Relaxed structures from a DFT study of interstitial H in amorphous InGaZnO4 of low density (5.24 g/cm³)

They can include metastable forms and reference structures, such as a clean host or a free molecule. Learned potentials proposed many of the starting structures, and made any amorphous part.

A periodic cell (Ga24HIn24O96Zn24, charge +1), relaxed in r2SCAN:
169
Lattice="13.1051 0 0 0 13.1051 0 0 0 13.1051" pbc="T T T"
O 5.708 12.636 0.049
Zn 5.004 1.907 0.138
Ga 9.702 7.647 0.133
Zn 10.684 4.522 0.16
O 0.273 10.467 0.239
O 5.176 4.066 0.335
O 1.317 5.427 0.298
O 11.44 8.163 0.329
O 9.337 5.896 0.542
Zn 7.567 10.137 0.542
In 2.543 7.117 0.6
O 5.67 9.468 0.576
Ga 4.683 11.069 0.566
O 3.228 1.329 0.745
Zn 12.447 12.077 0.714
O 2.871 11.312 0.843
O 10.824 0.011 0.975
O 6.615 6.629 1.153
O 8.744 8.767 1.229
O 8.138 11.886 1.261
O 6.373 2 1.588
O 10.236 3.262 1.678
Ga 0.568 4.42 1.686
O 12.045 5.435 1.742
In 1.564 0.8 1.826
O 0.408 2.588 1.831
Ga 8.11 5.972 1.907
Zn 5.496 8.012 1.86
In 12.532 7.491 2.022
O 1.308 8.256 1.963
Zn 1.431 10.331 1.99
Ga 5.642 3.704 2.054
In 6.503 13.011 2.156
Zn 11.735 2.064 2.349
O 3.786 7.003 2.285
Ga 9.571 12.659 2.281
In 8.441 2.626 2.524
O 5.088 11.469 2.465
O 0.336 12.139 2.503
O 7.299 4.39 2.575
Zn 9.931 9.338 2.566
O 8.278 0.692 3.106
In 10.759 4.736 3.328
O 1.297 5.075 3.284
O 4.429 3.801 3.393
O 9.174 6.221 3.388
O 11.39 8.459 3.415
O 10.168 11.201 3.356
O 10.947 0.791 3.545
Zn 3.243 5.385 3.482
O 2.501 0.665 3.649
O 2.543 10.247 3.609
O 5.569 8.573 3.796
In 3.307 8.379 3.886
In 3.652 12.077 3.922
Zn 5.887 10.42 4.026
O 5.4 0.57 4.065
In 12.177 12.309 4.135
O 12.095 3.294 4.188
O 7.359 11.576 4.216
O 9.236 3.459 4.34
O 8.731 8.89 4.395
Zn 8.105 4.98 4.695
Ga 8.903 10.723 4.675
Ga 0.394 4.369 4.784
O 11.767 5.915 4.835
In 4.688 2.346 4.92
Zn 7.043 7.962 4.936
O 3.334 6.653 4.996
In 10.332 7.534 4.993
Zn 10.593 2.057 5.062
Ga 1.74 1.355 5.183
In 7.183 0.318 5.274
O 1.882 3.2 5.25
O 6.7 6.064 5.391
O 4.508 10.916 5.442
O 0.241 0.451 5.56
Zn 4.812 5.942 5.94
O 9.111 0.847 5.971
O 6.678 2.35 5.96
O 11.607 11.672 5.975
O 3.315 1.065 6.141
O 9.358 5.953 6.17
O 4.336 3.976 6.313
O 8.912 11.006 6.462
O 0.292 4.64 6.66
In 11.188 4.97 6.654
O 10.595 3.001 6.886
Ga 2.505 3.954 6.875
O 7.393 8.362 6.946
O 10.505 8.594 6.939
Zn 10.033 12.515 6.877
O 6.293 12.589 7.032
Ga 4.845 11.437 7.131
Ga 12.867 12.575 7.144
In 8.576 2.53 7.173
In 7.683 6.249 7.397
Ga 8.864 9.424 7.388
Zn 5.745 3.353 7.485
O 2.612 5.518 7.819
O 5.419 6.546 7.808
O 0.305 10.913 7.84
Ga 2.828 0.854 7.918
In 12.215 9.297 7.945
H 12.193 2.838 8.006
O 7.457 4.191 8.05
Zn 0.62 5.911 8.15
O 11.306 0.018 8.216
Zn 5.665 8.397 8.177
O 1.101 0.261 8.289
O 2.388 2.69 8.297
O 0.507 7.811 8.28
O 3.784 12.429 8.334
O 5.211 10.185 8.43
Ga 6.294 0.404 8.59
O 5.102 1.833 8.602
O 11.435 5.6 8.618
O 7.974 1.139 8.691
Ga 4.006 5.931 8.924
O 12.423 2.72 8.955
O 8.45 10.097 9.033
O 8.611 6.611 9.285
Zn 1.182 11.694 9.384
Ga 11.263 1.276 9.483
Ga 1.116 3.144 9.532
O 4.941 4.504 9.668
O 9.888 2.549 9.806
Zn 10.884 4.164 9.818
O 3.509 7.503 9.755
O 11.164 9.068 9.826
Zn 6.672 10.428 9.786
Zn 7.052 4.657 9.945
O 0.924 4.906 9.931
In 10.733 7.029 9.988
In 1.517 8.066 10.101
Zn 4.203 11.806 10.146
O 6.138 12.449 10.138
Ga 5.107 2.755 10.223
O 6.288 8.445 10.248
Ga 8.307 1.796 10.394
O 0.815 10.056 10.507
Ga 7.665 7.337 10.695
O 6.914 2.892 10.799
In 9.493 10.129 10.761
O 2.382 12.32 10.832
O 1.147 2.203 11.071
O 11.567 0.842 11.22
O 12.919 7.372 11.153
O 10.924 5.386 11.332
O 4.353 1.708 11.429
O 6.972 5.83 11.465
O 9.188 8.069 11.496
In 4.527 8.465 11.457
O 8.486 0.452 11.638
O 4.288 10.537 11.613
In 13.1 5.356 11.738
O 7.638 10.713 11.685
In 12.311 9.38 11.874
Ga 7.012 12.45 11.867
In 2.505 0.911 11.972
O 10.855 11.001 11.96
O 2.397 8.504 12.123
Ga 12.775 1.853 12.192
In 2.077 10.634 12.154
Zn 10.236 12.866 12.25
O 12.287 3.548 12.616
O 4.349 6.756 12.577
Ga 5.773 5.686 12.867
O 0.547 0.468 13.075

A periodic cell (Ga24HIn24O96Zn24, charge +1), relaxed in HSE06:
169
Lattice="13.1051 0 0 0 13.1051 0 0 0 13.1051" pbc="T T T"
O 5.709 12.615 0.03
Zn 4.96 1.969 0.142
Ga 9.682 7.65 0.126
Zn 10.69 4.524 0.161
O 0.273 10.482 0.207
O 1.329 5.433 0.315
O 11.411 8.179 0.313
O 5.141 4.088 0.376
O 9.333 5.901 0.536
Zn 7.551 10.127 0.531
In 2.524 7.143 0.606
O 5.663 9.478 0.591
Ga 4.685 11.069 0.559
O 3.215 1.298 0.733
Zn 12.472 12.092 0.723
O 2.877 11.271 0.829
O 10.799 13.046 0.952
O 6.594 6.606 1.192
O 8.734 8.766 1.222
O 8.09 11.874 1.256
O 6.347 2.005 1.577
O 10.251 3.29 1.689
Ga 0.591 4.46 1.724
In 1.559 0.84 1.831
O 0.433 2.63 1.842
O 12.061 5.456 1.757
Ga 8.11 5.956 1.899
Zn 5.484 8.015 1.861
O 1.257 8.267 1.908
In 12.498 7.517 1.995
Zn 1.441 10.318 1.977
Ga 5.653 3.703 2.075
In 6.487 13.039 2.131
Ga 9.536 12.625 2.235
O 3.75 7.056 2.303
Zn 11.766 2.137 2.402
In 8.476 2.628 2.528
O 5.078 11.507 2.462
O 0.355 12.163 2.504
O 7.321 4.365 2.557
Zn 9.906 9.338 2.573
O 8.287 0.698 3.049
In 10.763 4.772 3.333
O 1.309 5.078 3.333
O 10.15 11.21 3.34
O 4.45 3.819 3.421
O 9.166 6.227 3.375
O 11.372 8.453 3.403
O 10.971 0.829 3.54
Zn 3.25 5.42 3.497
O 2.509 0.675 3.644
O 2.551 10.236 3.611
O 5.585 8.605 3.803
In 3.36 8.408 3.93
In 3.63 12.074 3.899
Zn 5.887 10.462 4.01
O 5.42 0.585 4.062
In 12.182 12.353 4.11
O 12.097 3.334 4.187
O 7.377 11.587 4.23
O 9.247 3.477 4.327
O 8.743 8.901 4.412
Zn 8.123 5.003 4.69
Ga 8.918 10.736 4.68
Ga 0.387 4.387 4.825
O 11.729 5.937 4.847
In 4.729 2.345 4.918
Zn 7.054 7.964 4.935
O 3.367 6.686 5.014
In 10.341 7.552 5
Zn 10.581 2.075 5.059
Ga 1.754 1.363 5.181
In 7.179 0.312 5.273
O 1.849 3.207 5.315
O 6.704 6.068 5.391
O 4.499 10.954 5.429
O 0.278 0.428 5.551
O 11.598 11.707 5.925
O 9.095 0.848 5.957
O 6.691 2.339 5.958
Zn 4.824 5.934 5.951
O 3.321 1.103 6.148
O 9.344 5.978 6.17
O 4.375 3.957 6.313
O 8.93 10.997 6.466
O 0.198 4.664 6.672
In 11.15 4.98 6.662
O 10.562 3.014 6.879
Ga 2.587 3.886 6.903
O 10.517 8.595 6.939
Zn 10.033 12.525 6.861
O 7.405 8.347 6.952
O 6.301 12.591 7.032
Ga 4.853 11.445 7.122
Ga 12.853 12.547 7.119
In 8.572 2.515 7.17
In 7.674 6.237 7.391
Ga 8.873 9.416 7.379
Zn 5.774 3.333 7.497
O 2.625 5.456 7.823
O 5.413 6.545 7.811
O 0.236 10.885 7.843
Ga 2.803 0.817 7.904
H 12.233 2.856 8.003
O 7.476 4.186 8.04
In 12.22 9.232 7.98
Zn 0.645 5.892 8.133
O 11.31 0.026 8.195
Zn 5.684 8.398 8.169
O 1.096 0.21 8.265
O 2.395 2.648 8.322
O 0.535 7.787 8.298
O 3.793 12.429 8.324
O 5.221 10.186 8.405
Ga 6.319 0.395 8.593
O 5.149 1.829 8.618
O 11.363 5.595 8.627
O 7.994 1.138 8.694
O 12.441 2.712 8.947
Ga 4.013 5.916 8.924
O 8.454 10.062 9.03
O 8.54 6.564 9.311
Zn 1.149 11.667 9.381
Ga 11.278 1.27 9.47
Ga 1.126 3.143 9.543
O 4.955 4.494 9.659
O 9.913 2.532 9.832
Zn 10.911 4.147 9.839
O 3.493 7.462 9.773
O 11.155 8.985 9.836
Zn 6.675 10.425 9.779
O 0.908 4.895 9.937
Zn 7.069 4.661 9.951
In 10.646 6.987 9.99
In 1.52 8.049 10.121
Zn 4.202 11.805 10.139
O 6.147 12.44 10.132
Ga 5.131 2.75 10.227
O 6.261 8.446 10.25
Ga 8.325 1.789 10.399
O 0.82 10.035 10.499
Ga 7.614 7.33 10.712
In 9.489 10.089 10.747
O 6.938 2.892 10.798
O 2.375 12.313 10.832
O 1.156 2.19 11.069
O 11.594 0.828 11.201
O 12.981 7.372 11.219
O 10.939 5.396 11.339
O 4.327 1.751 11.434
In 4.505 8.459 11.447
O 6.93 5.831 11.489
O 9.147 8.05 11.492
O 8.49 0.436 11.629
O 4.285 10.522 11.592
O 7.652 10.704 11.671
In 0.009 5.361 11.751
In 12.318 9.368 11.87
O 10.868 10.98 11.878
Ga 7.021 12.434 11.863
In 2.503 0.901 11.965
O 2.411 8.514 12.121
In 2.08 10.626 12.143
Ga 12.779 1.856 12.178
Zn 10.258 12.839 12.213
O 12.282 3.549 12.579
O 4.346 6.792 12.618
Ga 5.746 5.695 12.895
O 0.545 0.499 13.091

A periodic cell (Ga24HIn24O96Zn24, charge +1), relaxed in r2SCAN:
169
Lattice="13.1051 0 0 0 13.1051 0 0 0 13.1051" pbc="T T T"
O 5.705 12.629 0.041
Zn 10.709 4.54 0.144
Ga 9.719 7.656 0.147
Zn 4.998 1.863 0.153
O 5.169 4.042 0.314
O 1.311 5.452 0.284
O 0.273 10.489 0.264
O 11.454 8.173 0.364
O 9.345 5.898 0.517
Zn 7.582 10.137 0.549
In 2.54 7.111 0.607
O 5.689 9.46 0.574
Ga 4.696 11.053 0.566
Zn 12.436 12.102 0.723
O 3.227 1.302 0.783
O 2.887 11.295 0.858
O 10.806 0.025 0.979
O 6.641 6.633 1.093
O 8.759 8.774 1.245
O 8.136 11.879 1.281
O 6.372 1.988 1.579
O 10.237 3.254 1.648
Ga 0.527 4.386 1.606
O 12.026 5.438 1.745
Zn 5.513 7.984 1.838
In 1.549 0.794 1.852
O 0.409 2.566 1.912
Ga 8.116 5.963 1.884
Ga 5.631 3.694 2.039
O 1.317 8.26 1.976
Zn 1.416 10.333 2.011
In 12.548 7.471 2.056
In 6.512 13.011 2.162
O 3.802 6.998 2.268
Ga 9.574 12.654 2.299
Zn 11.715 2.049 2.357
In 8.434 2.624 2.473
O 7.288 4.388 2.523
O 5.113 11.459 2.456
O 0.32 12.144 2.519
Zn 9.94 9.319 2.603
O 8.277 0.699 3.11
O 1.287 5.075 3.206
In 10.741 4.732 3.323
O 4.433 3.796 3.387
O 9.159 6.224 3.377
O 11.406 8.448 3.447
O 10.175 11.198 3.379
Zn 3.226 5.372 3.459
O 10.936 0.776 3.568
O 2.551 10.242 3.612
O 2.509 0.62 3.668
O 5.608 8.536 3.768
In 3.329 8.373 3.87
Zn 5.947 10.376 3.945
In 3.68 12.052 3.915
O 5.398 0.571 4.072
O 12.061 3.292 4.194
O 7.366 11.569 4.246
In 12.177 12.306 4.171
O 9.194 3.448 4.291
O 8.753 8.89 4.427
Ga 0.403 4.351 4.697
Zn 8.123 4.988 4.701
Ga 8.92 10.728 4.708
O 11.764 5.894 4.833
In 4.662 2.36 4.936
Zn 7.069 7.941 4.939
O 3.35 6.644 4.966
In 10.36 7.518 5.034
Zn 10.528 2.052 5.057
Ga 1.759 1.35 5.19
O 1.888 3.185 5.174
In 7.167 0.326 5.28
O 6.71 6.053 5.407
O 4.548 10.808 5.386
O 0.269 0.441 5.58
Zn 4.808 5.934 5.944
O 9.066 0.831 6.006
O 11.645 11.669 6.027
O 6.585 2.311 6.078
O 3.33 1.077 6.162
O 9.39 5.925 6.179
O 4.261 3.994 6.31
O 8.93 11.024 6.494
O 0.409 4.714 6.569
In 11.257 4.888 6.652
O 10.492 3.003 6.823
Ga 2.371 4.062 6.823
O 10.528 8.623 6.949
Zn 10.071 12.54 6.899
O 7.41 8.355 6.961
O 6.232 12.57 7.035
Ga 4.974 11.261 7.053
In 8.529 2.539 7.212
Ga 12.908 12.645 7.181
In 7.72 6.232 7.401
Ga 8.88 9.427 7.404
Zn 5.629 3.415 7.533
O 2.601 5.635 7.755
O 5.432 6.507 7.827
In 12.228 9.364 7.945
O 0.344 10.988 7.908
Ga 2.921 1.058 7.961
H 2.764 11.788 7.963
O 7.394 4.191 8.056
Zn 0.605 5.982 8.143
O 11.363 0.084 8.226
Zn 5.712 8.335 8.224
O 3.622 12.205 8.154
O 1.238 0.284 8.331
O 2.314 2.826 8.272
O 0.545 7.902 8.269
O 5.239 10.13 8.448
O 11.542 5.694 8.55
Ga 6.25 0.388 8.583
O 4.828 1.642 8.619
O 7.882 1.136 8.69
Ga 3.967 5.929 8.902
O 8.449 10.108 9.043
O 12.392 2.896 9.165
O 8.661 6.634 9.274
Ga 11.315 1.446 9.411
Ga 1.041 3.218 9.547
O 4.885 4.392 9.519
Zn 1.022 11.788 9.541
O 9.8 2.608 9.694
Zn 11.012 4.169 9.744
O 3.518 7.501 9.764
O 11.166 9.1 9.817
Zn 6.683 10.384 9.827
Zn 7.002 4.605 9.931
O 1.041 5.02 9.948
In 10.775 7.041 9.967
In 1.513 8.077 10.109
O 6.066 12.421 10.117
Ga 5.014 2.694 10.216
Zn 4.195 11.796 10.194
O 6.314 8.411 10.275
Ga 8.303 1.802 10.374
O 0.794 10.088 10.558
O 6.825 2.822 10.734
Ga 7.704 7.297 10.7
In 9.505 10.136 10.764
O 2.416 12.325 10.84
O 1.214 2.281 11.115
O 12.891 7.409 11.145
O 11.521 0.943 11.194
O 10.962 5.363 11.293
O 6.943 5.789 11.418
O 4.343 1.645 11.455
O 9.201 8.072 11.509
In 4.533 8.432 11.461
O 8.467 0.456 11.617
O 4.286 10.499 11.623
In 0.02 5.383 11.712
O 7.633 10.725 11.679
In 12.3 9.394 11.908
Ga 7.001 12.455 11.856
In 2.476 0.918 12.012
O 10.859 11.032 11.961
Ga 12.781 1.907 12.142
O 2.39 8.491 12.122
In 2.083 10.615 12.185
Zn 10.262 12.919 12.225
O 4.341 6.726 12.57
O 12.388 3.598 12.733
Ga 5.771 5.662 12.855
O 0.524 0.498 13.065

A periodic cell (Ga24HIn24O96Zn24, charge +1), relaxed in HSE06:
169
Lattice="13.1051 0 0 0 13.1051 0 0 0 13.1051" pbc="T T T"
O 5.701 12.607 0.024
Zn 10.716 4.537 0.142
Ga 9.705 7.663 0.141
Zn 4.95 1.925 0.155
O 0.273 10.502 0.234
O 5.144 4.065 0.349
O 1.326 5.457 0.291
O 11.434 8.185 0.343
O 9.351 5.904 0.512
Zn 7.573 10.13 0.54
In 2.529 7.133 0.615
O 5.691 9.475 0.599
Ga 4.7 11.051 0.568
Zn 12.457 12.113 0.733
O 3.21 1.271 0.773
O 2.895 11.246 0.844
O 10.781 13.059 0.96
O 6.633 6.612 1.125
O 8.757 8.775 1.241
O 8.09 11.871 1.283
O 6.353 1.994 1.562
Ga 0.557 4.426 1.638
O 10.254 3.28 1.661
O 12.047 5.458 1.761
Zn 5.509 7.986 1.837
In 1.542 0.829 1.86
O 0.436 2.607 1.923
Ga 8.125 5.946 1.875
O 1.269 8.271 1.915
In 12.518 7.5 2.028
Zn 1.427 10.319 1.999
Ga 5.648 3.693 2.055
In 6.497 13.044 2.14
O 3.775 7.054 2.286
Ga 9.542 12.625 2.262
Zn 11.746 2.122 2.415
In 8.469 2.627 2.475
O 7.315 4.365 2.501
O 5.104 11.5 2.459
O 0.335 12.165 2.521
Zn 9.915 9.319 2.619
O 8.285 0.707 3.061
O 1.311 5.085 3.239
In 10.752 4.768 3.328
O 4.463 3.819 3.411
O 9.16 6.228 3.364
O 11.39 8.437 3.437
O 10.158 11.209 3.369
Zn 3.247 5.411 3.473
O 10.957 0.812 3.566
O 2.562 10.229 3.615
O 2.514 0.616 3.663
O 5.633 8.567 3.775
In 3.394 8.406 3.919
Zn 5.953 10.418 3.929
In 3.662 12.047 3.899
O 5.419 0.601 4.07
O 12.065 3.332 4.195
In 12.183 12.349 4.151
O 9.209 3.467 4.277
O 7.383 11.585 4.269
O 8.769 8.903 4.446
Ga 0.416 4.354 4.713
Zn 8.15 5.012 4.701
Ga 8.934 10.744 4.719
In 4.687 2.371 4.942
O 11.747 5.912 4.853
Zn 7.085 7.943 4.943
O 3.392 6.679 4.983
In 10.375 7.537 5.047
Zn 10.506 2.067 5.059
Ga 1.78 1.344 5.192
O 1.877 3.177 5.194
In 7.155 0.327 5.286
O 6.722 6.056 5.416
O 4.542 10.837 5.375
O 0.302 0.425 5.575
O 9.045 0.841 6.002
Zn 4.824 5.922 5.962
O 11.635 11.711 5.982
O 6.587 2.311 6.088
O 3.35 1.094 6.16
O 9.391 5.947 6.18
O 4.263 3.985 6.316
O 8.948 11.019 6.503
O 0.395 4.714 6.571
In 11.246 4.895 6.648
O 10.456 3.031 6.818
Ga 2.376 4.039 6.832
O 10.541 8.631 6.944
Zn 10.072 12.555 6.888
O 7.43 8.339 6.967
Ga 4.972 11.265 7.046
O 6.23 12.57 7.035
In 8.514 2.535 7.214
Ga 12.901 12.626 7.162
In 7.728 6.222 7.401
Ga 8.891 9.423 7.399
Zn 5.63 3.41 7.546
O 2.602 5.605 7.76
O 5.434 6.502 7.837
O 0.27 10.97 7.918
Ga 2.931 1.052 7.953
In 12.231 9.311 7.979
H 2.763 11.836 7.96
O 7.399 4.192 8.056
Zn 0.607 5.964 8.145
O 11.371 0.096 8.21
Zn 5.742 8.332 8.214
O 3.638 12.204 8.155
O 1.273 0.223 8.294
O 2.299 2.803 8.272
O 0.562 7.883 8.282
O 5.25 10.124 8.422
O 11.517 5.686 8.545
Ga 6.249 0.38 8.584
O 4.831 1.635 8.628
O 7.87 1.146 8.692
Ga 3.968 5.917 8.896
O 8.452 10.083 9.04
O 12.393 2.874 9.164
O 8.634 6.604 9.288
Ga 11.314 1.431 9.417
O 4.883 4.379 9.513
Zn 1.011 11.76 9.533
Ga 1.035 3.203 9.552
O 9.804 2.587 9.716
Zn 11.022 4.15 9.741
O 3.498 7.462 9.78
O 11.154 9.034 9.821
Zn 6.684 10.378 9.821
Zn 6.993 4.597 9.939
O 1.024 4.998 9.955
In 10.742 7.002 9.974
In 1.508 8.056 10.123
O 6.062 12.415 10.112
Ga 5.014 2.686 10.215
Zn 4.188 11.783 10.194
O 6.299 8.402 10.272
Ga 8.3 1.792 10.378
O 0.799 10.061 10.552
O 6.822 2.813 10.733
Ga 7.678 7.285 10.703
In 9.497 10.095 10.753
O 2.405 12.307 10.85
O 1.209 2.251 11.104
O 11.532 0.927 11.192
O 12.915 7.398 11.174
O 10.975 5.356 11.285
O 6.912 5.789 11.428
In 4.512 8.416 11.436
O 4.303 1.683 11.461
O 9.17 8.056 11.508
O 8.46 0.441 11.609
O 4.282 10.47 11.602
In 0.031 5.379 11.721
O 7.642 10.717 11.667
In 12.305 9.388 11.901
O 10.863 11.007 11.891
Ga 7 12.439 11.852
In 2.462 0.9 12.01
Ga 12.778 1.908 12.134
O 2.394 8.482 12.114
In 2.087 10.592 12.176
Zn 10.268 12.889 12.2
O 4.35 6.763 12.612
O 12.385 3.598 12.707
Ga 5.757 5.671 12.875
O 0.519 0.527 13.086

A periodic cell (Ga24HIn24O96Zn24, charge +1), relaxed in r2SCAN:
169
Lattice="13.1051 0 0 0 13.1051 0 0 0 13.1051" pbc="T T T"
Zn 5.053 1.641 0.129
Zn 10.727 4.542 0.147
Ga 9.689 7.656 0.149
O 5.713 12.624 0.062
O 5.197 4.053 0.216
O 1.337 5.459 0.269
O 11.429 8.171 0.348
O 0.249 10.468 0.257
O 9.35 5.897 0.527
O 5.633 9.461 0.538
Zn 7.539 10.113 0.539
In 2.54 7.123 0.599
Ga 4.663 11.071 0.578
O 3.241 1.252 0.728
Zn 12.446 12.085 0.748
O 2.851 11.3 0.864
O 10.794 13.039 0.988
O 6.632 6.658 1.123
O 8.743 8.782 1.244
O 8.11 11.813 1.331
O 6.391 1.949 1.53
O 10.284 3.247 1.634
Ga 0.533 4.371 1.566
In 1.577 0.765 1.835
O 12.039 5.446 1.753
O 0.465 2.547 1.934
Ga 5.642 3.659 1.923
Ga 8.103 5.948 1.885
Zn 5.499 8.014 1.855
In 12.524 7.477 2.047
O 1.298 8.242 1.97
Zn 1.387 10.298 2.001
In 6.532 12.983 2.229
O 3.797 7.007 2.267
Ga 9.557 12.607 2.283
Zn 11.772 2.103 2.428
In 8.462 2.614 2.419
O 7.295 4.351 2.452
O 5.094 11.436 2.472
Zn 9.909 9.324 2.609
O 0.316 12.116 2.557
O 8.338 0.7 3.087
O 1.318 5.031 3.186
O 4.469 3.809 3.304
In 10.748 4.749 3.323
Zn 3.25 5.36 3.417
O 9.138 6.218 3.385
O 11.382 8.459 3.437
O 10.184 11.207 3.431
O 2.577 0.622 3.624
O 10.99 0.811 3.601
O 2.507 10.191 3.612
O 5.565 8.572 3.796
In 3.295 8.336 3.881
In 3.611 11.988 3.875
O 5.475 0.616 4.035
Zn 5.899 10.409 4.065
O 12.077 3.314 4.187
O 9.207 3.453 4.243
In 12.153 12.322 4.191
O 7.339 11.608 4.254
O 8.715 8.894 4.41
Ga 0.46 4.295 4.674
Zn 8.121 4.956 4.721
Ga 8.873 10.731 4.706
O 11.747 5.925 4.837
In 4.785 2.431 4.859
Zn 7.036 7.926 4.925
Zn 10.455 2.04 5.046
O 3.329 6.601 4.964
In 10.321 7.51 5.014
Ga 1.901 1.278 5.205
O 1.9 3.104 5.185
In 7.141 0.359 5.338
O 6.692 6.034 5.397
O 4.473 10.904 5.438
O 0.579 0.136 5.62
O 6.659 2.398 6.03
Zn 4.787 5.932 5.963
O 9.037 0.854 6.064
O 3.53 1.113 6.096
O 11.466 11.948 6.121
O 9.371 5.919 6.188
O 4.281 3.973 6.32
O 0.456 4.685 6.543
O 8.859 10.983 6.491
In 11.275 4.895 6.629
O 10.535 3.001 6.771
Ga 2.389 3.984 6.827
O 10.517 8.634 6.914
O 7.362 8.356 6.951
Ga 4.717 11.448 7.132
Ga 12.938 12.437 7.105
Zn 9.829 12.536 7.073
O 6.166 12.602 7.058
In 8.615 2.556 7.339
In 7.691 6.255 7.397
Ga 8.852 9.393 7.398
Zn 5.734 3.459 7.499
O 2.633 5.497 7.839
O 5.407 6.552 7.819
O 0.401 10.824 7.798
Ga 3.436 1.17 7.917
In 12.251 9.208 7.969
O 7.448 4.223 8.088
O 2.251 2.579 8.201
Zn 0.631 5.891 8.169
Zn 5.615 8.415 8.184
O 0.598 7.805 8.271
O 3.576 12.478 8.284
O 5.089 10.212 8.452
Ga 6.293 0.349 8.64
O 5.068 1.824 8.641
O 11.542 5.654 8.55
O 7.889 1.128 8.722
O 12.981 0.167 8.757
Ga 4.005 5.921 8.949
O 8.402 10.056 9.038
O 10.348 12.85 8.951
O 12.393 2.83 9.11
H 10.958 12.145 9.206
O 8.633 6.634 9.282
Ga 11.503 1.249 9.458
Ga 1.034 3.111 9.524
Zn 0.843 11.737 9.548
O 9.848 2.542 9.581
O 4.962 4.461 9.632
Zn 11.031 4.076 9.711
O 3.523 7.501 9.777
O 11.135 9.032 9.796
Zn 6.632 10.423 9.78
O 1.046 4.911 9.932
Zn 7.137 4.651 9.98
In 10.744 6.965 9.996
In 1.524 8.054 10.123
Zn 4.08 11.754 10.071
O 6.061 12.395 10.148
O 6.271 8.466 10.24
Ga 5.162 2.787 10.339
Ga 8.402 1.768 10.39
O 0.739 10.035 10.539
Ga 7.668 7.369 10.674
In 9.475 10.128 10.746
O 6.973 2.874 10.794
O 2.272 12.314 10.792
O 1.206 2.257 11.132
O 12.888 7.359 11.134
O 11.483 1.05 11.313
O 10.979 5.268 11.285
O 4.395 1.603 11.4
O 6.966 5.865 11.44
O 9.19 8.075 11.506
In 4.524 8.491 11.478
O 4.23 10.563 11.599
O 8.462 0.451 11.673
In 0.051 5.341 11.693
O 7.63 10.709 11.691
O 10.901 11.056 11.823
In 12.278 9.362 11.894
Ga 6.997 12.44 11.854
In 2.496 0.891 11.958
O 2.375 8.516 12.123
Ga 12.808 1.916 12.231
In 2.043 10.639 12.167
Zn 10.264 12.907 12.226
O 4.347 6.776 12.577
O 12.476 3.623 12.83
Ga 5.775 5.705 12.851
O 0.537 0.47 13.09
